Relaxed structures from a DFT study of the step Si2H6(g) → SiH3* + SiH3* (at neighbouring atoms of two dimers in one row (bare Si and bare Ge)) on otherwise H-covered Si(001)-2×1

They can include metastable forms, forms that only their symmetry keeps from distorting, and reference structures, such as a clean host or a free molecule. Many lattices were held, and may come from another functional. Learned potentials proposed many of the starting structures, and made any amorphous part.

A slab (1 Ge, 52 H and 113 Si atoms), relaxed in r2SCAN+rVV10 with the first 64 atoms held:
166
Lattice="15.3748 0 0 0 15.3748 0 0 0 22" pbc="T T F"
H 1.922 0.789 4.75
H 5.766 0.789 4.75
H 9.609 0.789 4.75
H 13.453 0.789 4.75
H 1.922 3.055 4.75
H 5.766 3.055 4.75
H 9.609 3.055 4.75
H 13.453 3.055 4.75
H 1.922 4.633 4.75
H 5.766 4.633 4.75
H 9.609 4.633 4.75
H 13.453 4.633 4.75
H 1.922 6.899 4.75
H 5.766 6.899 4.75
H 9.609 6.899 4.75
H 13.453 6.899 4.75
H 1.922 8.476 4.75
H 5.766 8.476 4.75
H 9.609 8.476 4.75
H 13.453 8.476 4.75
H 1.922 10.742 4.75
H 5.766 10.742 4.75
H 9.609 10.742 4.75
H 13.453 10.742 4.75
H 1.922 12.32 4.75
H 5.766 12.32 4.75
H 9.609 12.32 4.75
H 13.453 12.32 4.75
H 1.922 14.586 4.75
H 5.766 14.586 4.75
H 9.609 14.586 4.75
H 13.453 14.586 4.75
Si 1.922 1.922 5.718
Si 5.766 1.922 5.718
Si 9.609 1.922 5.718
Si 13.453 1.922 5.718
Si 1.922 5.766 5.718
Si 5.766 5.766 5.718
Si 9.609 5.766 5.718
Si 13.453 5.766 5.718
Si 1.922 9.609 5.718
Si 5.766 9.609 5.718
Si 9.609 9.609 5.718
Si 13.453 9.609 5.718
Si 1.922 13.453 5.718
Si 5.766 13.453 5.718
Si 9.609 13.453 5.718
Si 13.453 13.453 5.718
Si 0 1.922 7.077
Si 3.844 1.922 7.077
Si 7.687 1.922 7.077
Si 11.531 1.922 7.077
Si 0 5.766 7.077
Si 3.844 5.766 7.077
Si 7.687 5.766 7.077
Si 11.531 5.766 7.077
Si 0 9.609 7.077
Si 3.844 9.609 7.077
Si 7.687 9.609 7.077
Si 11.531 9.609 7.077
Si 0 13.453 7.077
Si 3.844 13.453 7.077
Si 7.687 13.453 7.077
Si 11.531 13.453 7.077
Si 3.876 0 8.433
Si 7.655 0 8.434
Si 11.565 0.001 8.432
Si 15.343 0 8.433
Si 3.875 3.843 8.432
Si 7.655 3.844 8.433
Si 11.567 3.843 8.431
Si 15.342 3.844 8.435
Si 3.876 7.687 8.433
Si 7.655 7.688 8.433
Si 11.565 7.688 8.432
Si 15.343 7.687 8.434
Si 3.876 11.531 8.434
Si 7.654 11.531 8.435
Si 11.562 11.531 8.435
Si 15.34 11.53 8.435
Si 1.922 0 9.707
Si 9.611 0.001 9.705
Si 1.922 3.844 9.708
Si 9.613 3.84 9.7
Si 1.922 7.687 9.708
Si 9.611 7.689 9.704
Si 1.921 11.53 9.708
Si 9.607 11.532 9.711
Si 5.765 0.001 9.873
Si 13.454 0.001 9.873
Si 5.764 3.843 9.872
Si 13.452 3.845 9.877
Si 5.764 7.687 9.873
Si 13.453 7.686 9.874
Si 5.766 11.531 9.876
Si 13.45 11.53 9.878
Si 1.922 1.922 11.021
Si 9.611 1.922 11.018
Si 1.923 5.766 11.023
Si 9.616 5.762 11.008
Si 1.921 9.609 11.023
Si 9.607 9.608 11.023
Si 1.922 13.453 11.022
Si 9.609 13.456 11.021
Si 5.764 1.923 11.274
Si 13.452 1.922 11.277
Si 5.763 5.764 11.271
Si 13.45 5.767 11.279
Si 5.761 9.608 11.277
Si 13.449 9.604 11.278
Si 5.763 13.455 11.276
Si 13.453 13.456 11.274
Si 0.11 1.922 12.514
Si 3.734 1.922 12.514
Si 7.796 1.928 12.507
Si 11.42 1.922 12.514
Si 0.109 5.765 12.514
Si 3.735 5.766 12.517
Si 7.803 5.76 12.488
Si 11.415 5.767 12.516
Si 0.107 9.608 12.514
Si 3.732 9.609 12.518
Si 7.794 9.585 12.509
Si 11.416 9.601 12.52
Si 0.109 13.454 12.513
Si 3.733 13.452 12.516
Si 7.796 13.472 12.507
Si 11.422 13.459 12.513
Si 0.718 0 13.732
Si 3.125 0 13.733
Si 8.4 0.013 13.73
Si 10.808 0.002 13.735
Si 0.718 3.844 13.732
Si 3.126 3.843 13.734
Si 8.402 3.848 13.722
Si 10.809 3.843 13.73
Si 0.717 7.687 13.732
Si 3.124 7.687 13.735
Si 8.376 7.668 13.742
Si 10.789 7.682 13.743
Si 0.715 11.531 13.731
Si 3.122 11.531 13.734
Si 10.839 11.533 13.727
Ge 8.388 11.528 13.787
H 0.183 0 15.126
H 3.66 0.001 15.126
H 7.859 0.02 15.12
H 11.342 0.003 15.129
H 0.184 3.843 15.126
H 3.66 3.843 15.127
H 11.34 3.845 15.125
H 7.864 3.853 15.115
H 0.182 7.686 15.126
H 3.653 7.687 15.131
H 11.325 7.68 15.137
H 0.18 11.531 15.124
H 3.65 11.53 15.13
H 11.377 11.534 15.12
Si 7.292 7.567 15.822
H 6.448 6.343 15.861
H 6.399 8.744 15.983
Si 7.712 11.654 16.058
H 6.237 11.585 16.197
H 8.194 12.947 16.607
H 8.334 10.549 16.83
H 8.243 7.527 16.961

A slab (1 Ge, 52 H and 113 Si atoms), relaxed in rev-vdW-DF2 with the first 64 atoms held:
166
Lattice="15.3748 0 0 0 15.3748 0 0 0 22" pbc="T T F"
H 1.922 0.789 4.75
H 5.766 0.789 4.75
H 9.609 0.789 4.75
H 13.453 0.789 4.75
H 1.922 3.055 4.75
H 5.766 3.055 4.75
H 9.609 3.055 4.75
H 13.453 3.055 4.75
H 1.922 4.633 4.75
H 5.766 4.633 4.75
H 9.609 4.633 4.75
H 13.453 4.633 4.75
H 1.922 6.899 4.75
H 5.766 6.899 4.75
H 9.609 6.899 4.75
H 13.453 6.899 4.75
H 1.922 8.476 4.75
H 5.766 8.476 4.75
H 9.609 8.476 4.75
H 13.453 8.476 4.75
H 1.922 10.742 4.75
H 5.766 10.742 4.75
H 9.609 10.742 4.75
H 13.453 10.742 4.75
H 1.922 12.32 4.75
H 5.766 12.32 4.75
H 9.609 12.32 4.75
H 13.453 12.32 4.75
H 1.922 14.586 4.75
H 5.766 14.586 4.75
H 9.609 14.586 4.75
H 13.453 14.586 4.75
Si 1.922 1.922 5.718
Si 5.766 1.922 5.718
Si 9.609 1.922 5.718
Si 13.453 1.922 5.718
Si 1.922 5.766 5.718
Si 5.766 5.766 5.718
Si 9.609 5.766 5.718
Si 13.453 5.766 5.718
Si 1.922 9.609 5.718
Si 5.766 9.609 5.718
Si 9.609 9.609 5.718
Si 13.453 9.609 5.718
Si 1.922 13.453 5.718
Si 5.766 13.453 5.718
Si 9.609 13.453 5.718
Si 13.453 13.453 5.718
Si 0 1.922 7.077
Si 3.844 1.922 7.077
Si 7.687 1.922 7.077
Si 11.531 1.922 7.077
Si 0 5.766 7.077
Si 3.844 5.766 7.077
Si 7.687 5.766 7.077
Si 11.531 5.766 7.077
Si 0 9.609 7.077
Si 3.844 9.609 7.077
Si 7.687 9.609 7.077
Si 11.531 9.609 7.077
Si 0 13.453 7.077
Si 3.844 13.453 7.077
Si 7.687 13.453 7.077
Si 11.531 13.453 7.077
Si 3.876 0 8.444
Si 7.656 0 8.444
Si 11.566 0.001 8.443
Si 15.344 0.001 8.444
Si 3.875 3.843 8.443
Si 7.655 3.844 8.443
Si 11.568 3.843 8.441
Si 15.342 3.844 8.446
Si 3.875 7.687 8.444
Si 7.655 7.688 8.445
Si 11.565 7.688 8.443
Si 15.343 7.687 8.445
Si 3.876 11.531 8.445
Si 7.654 11.531 8.446
Si 11.562 11.531 8.446
Si 15.34 11.53 8.446
Si 1.923 0 9.729
Si 9.612 0 9.726
Si 1.922 3.844 9.729
Si 9.614 3.84 9.72
Si 1.922 7.687 9.73
Si 9.611 7.69 9.726
Si 1.921 11.53 9.729
Si 9.608 11.532 9.732
Si 5.765 0 9.891
Si 13.455 0.002 9.891
Si 5.763 3.843 9.889
Si 13.453 3.845 9.896
Si 5.764 7.688 9.892
Si 13.453 7.685 9.893
Si 5.765 11.531 9.896
Si 13.45 11.529 9.897
Si 9.611 1.923 11.049
Si 9.616 5.762 11.039
Si 1.923 1.922 11.054
Si 1.923 5.766 11.056
Si 1.92 9.609 11.056
Si 9.607 9.609 11.057
Si 1.922 13.453 11.055
Si 9.61 13.456 11.054
Si 5.764 1.922 11.299
Si 13.453 1.922 11.304
Si 5.762 5.764 11.297
Si 13.45 5.767 11.307
Si 5.76 9.608 11.305
Si 13.448 9.603 11.305
Si 5.763 13.455 11.303
Si 13.454 13.456 11.3
Si 7.794 1.928 12.545
Si 7.8 5.76 12.526
Si 7.79 9.585 12.55
Si 7.794 13.473 12.546
Si 0.108 1.922 12.555
Si 3.738 1.922 12.555
Si 11.423 1.922 12.554
Si 0.107 5.765 12.555
Si 3.738 5.766 12.557
Si 11.417 5.767 12.557
Si 0.104 9.608 12.555
Si 3.734 9.609 12.56
Si 11.419 9.6 12.561
Si 0.106 13.454 12.554
Si 3.736 13.452 12.557
Si 11.427 13.459 12.553
Si 0.714 0 13.786
Si 3.131 0 13.786
Si 8.396 0.014 13.781
Si 10.813 0.003 13.787
Si 0.715 3.843 13.786
Si 3.133 3.843 13.787
Si 8.397 3.848 13.774
Si 10.812 3.843 13.783
Si 0.711 7.687 13.786
Si 3.127 7.686 13.789
Si 8.37 7.666 13.792
Si 10.792 7.682 13.796
Si 0.709 11.531 13.784
Si 3.125 11.531 13.788
Ge 8.386 11.53 13.845
Si 10.849 11.533 13.782
H 0.167 -0.001 15.188
H 3.678 0 15.189
H 7.845 0.021 15.182
H 11.358 0.003 15.191
H 0.168 3.843 15.189
H 3.679 3.844 15.19
H 11.355 3.846 15.188
H 7.847 3.851 15.176
H 0.164 7.686 15.189
H 3.668 7.687 15.194
H 11.335 7.679 15.2
H 0.162 11.531 15.187
H 3.666 11.531 15.193
H 11.402 11.535 15.184
H 6.46 6.3 15.93
Si 7.274 7.557 15.878
H 6.34 8.719 16.018
Si 7.684 11.667 16.124
H 6.194 11.597 16.244
H 8.163 12.973 16.676
H 8.302 10.557 16.913
H 8.23 7.562 17.029

A slab (1 Ge, 52 H and 113 Si atoms), relaxed in PBEsol with the first 64 atoms held:
166
Lattice="15.3748 0 0 0 15.3748 0 0 0 22" pbc="T T F"
H 1.922 0.789 4.75
H 5.766 0.789 4.75
H 9.609 0.789 4.75
H 13.453 0.789 4.75
H 1.922 3.055 4.75
H 5.766 3.055 4.75
H 9.609 3.055 4.75
H 13.453 3.055 4.75
H 1.922 4.633 4.75
H 5.766 4.633 4.75
H 9.609 4.633 4.75
H 13.453 4.633 4.75
H 1.922 6.899 4.75
H 5.766 6.899 4.75
H 9.609 6.899 4.75
H 13.453 6.899 4.75
H 1.922 8.476 4.75
H 5.766 8.476 4.75
H 9.609 8.476 4.75
H 13.453 8.476 4.75
H 1.922 10.742 4.75
H 5.766 10.742 4.75
H 9.609 10.742 4.75
H 13.453 10.742 4.75
H 1.922 12.32 4.75
H 5.766 12.32 4.75
H 9.609 12.32 4.75
H 13.453 12.32 4.75
H 1.922 14.586 4.75
H 5.766 14.586 4.75
H 9.609 14.586 4.75
H 13.453 14.586 4.75
Si 1.922 1.922 5.718
Si 5.766 1.922 5.718
Si 9.609 1.922 5.718
Si 13.453 1.922 5.718
Si 1.922 5.766 5.718
Si 5.766 5.766 5.718
Si 9.609 5.766 5.718
Si 13.453 5.766 5.718
Si 1.922 9.609 5.718
Si 5.766 9.609 5.718
Si 9.609 9.609 5.718
Si 13.453 9.609 5.718
Si 1.922 13.453 5.718
Si 5.766 13.453 5.718
Si 9.609 13.453 5.718
Si 13.453 13.453 5.718
Si 0 1.922 7.077
Si 3.844 1.922 7.077
Si 7.687 1.922 7.077
Si 11.531 1.922 7.077
Si 0 5.766 7.077
Si 3.844 5.766 7.077
Si 7.687 5.766 7.077
Si 11.531 5.766 7.077
Si 0 9.609 7.077
Si 3.844 9.609 7.077
Si 7.687 9.609 7.077
Si 11.531 9.609 7.077
Si 0 13.453 7.077
Si 3.844 13.453 7.077
Si 7.687 13.453 7.077
Si 11.531 13.453 7.077
Si 3.878 0 8.432
Si 7.653 0 8.433
Si 11.567 0.001 8.431
Si 15.341 0 8.433
Si 3.878 3.844 8.432
Si 7.653 3.844 8.432
Si 11.568 3.843 8.431
Si 15.34 3.844 8.433
Si 3.878 7.687 8.433
Si 7.653 7.688 8.434
Si 11.566 7.687 8.433
Si 15.34 7.687 8.433
Si 3.879 11.53 8.434
Si 7.652 11.531 8.434
Si 11.564 11.531 8.435
Si 15.339 11.531 8.434
Si 1.922 0 9.705
Si 9.612 0.001 9.703
Si 1.922 3.844 9.705
Si 9.612 3.842 9.7
Si 1.922 7.688 9.705
Si 9.61 7.689 9.706
Si 1.921 11.531 9.705
Si 9.607 11.53 9.708
Si 5.765 0.001 9.873
Si 13.454 0.001 9.873
Si 5.765 3.843 9.873
Si 13.453 3.843 9.875
Si 5.765 7.687 9.875
Si 13.453 7.687 9.874
Si 5.767 11.53 9.878
Si 13.451 11.53 9.877
Si 1.922 1.922 11.021
Si 9.611 1.922 11.018
Si 1.922 5.766 11.021
Si 9.612 5.763 11.014
Si 1.92 9.609 11.021
Si 9.606 9.609 11.027
Si 1.921 13.453 11.021
Si 9.611 13.456 11.019
Si 5.764 1.922 11.272
Si 13.453 1.922 11.274
Si 5.764 5.765 11.272
Si 13.453 5.765 11.274
Si 5.764 9.607 11.279
Si 13.45 9.607 11.275
Si 5.764 13.455 11.273
Si 13.452 13.455 11.273
Si 0.108 1.922 12.51
Si 3.735 1.922 12.511
Si 7.795 1.928 12.504
Si 11.422 1.922 12.511
Si 0.108 5.765 12.511
Si 3.735 5.766 12.511
Si 7.799 5.762 12.498
Si 11.421 5.763 12.508
Si 0.106 9.608 12.511
Si 3.733 9.609 12.513
Si 7.795 9.589 12.516
Si 11.419 9.605 12.516
Si 0.107 13.453 12.51
Si 3.734 13.453 12.511
Si 7.797 13.472 12.499
Si 11.423 13.458 12.511
Si 0.721 0 13.724
Si 3.121 0 13.724
Si 8.405 0.012 13.72
Si 10.805 0.003 13.725
Si 0.722 3.843 13.724
Si 3.122 3.844 13.725
Si 8.408 3.846 13.719
Si 10.807 3.843 13.723
Si 0.721 7.686 13.725
Si 3.12 7.687 13.726
Si 8.396 7.671 13.743
Si 10.798 7.679 13.724
Si 0.719 11.531 13.723
Si 3.119 11.531 13.724
Si 10.833 11.534 13.727
Ge 8.389 11.535 13.787
H 0.189 -0.001 15.133
H 3.653 0.001 15.134
H 7.87 0.011 15.128
H 11.337 0.004 15.135
H 0.19 3.843 15.133
H 3.654 3.845 15.134
H 7.873 3.842 15.127
H 11.338 3.845 15.132
H 0.188 7.686 15.134
H 3.655 7.688 15.135
H 11.33 7.676 15.134
H 0.187 11.532 15.132
H 3.651 11.532 15.134
H 11.378 11.537 15.132
Si 7.534 7.575 15.924
H 6.291 8.409 16.029
H 6.075 11.577 16.017
Si 7.571 11.675 16.012
H 7.181 6.155 16.256
H 7.976 12.999 16.589
H 8.532 8.066 16.928
H 8.142 10.578 16.859
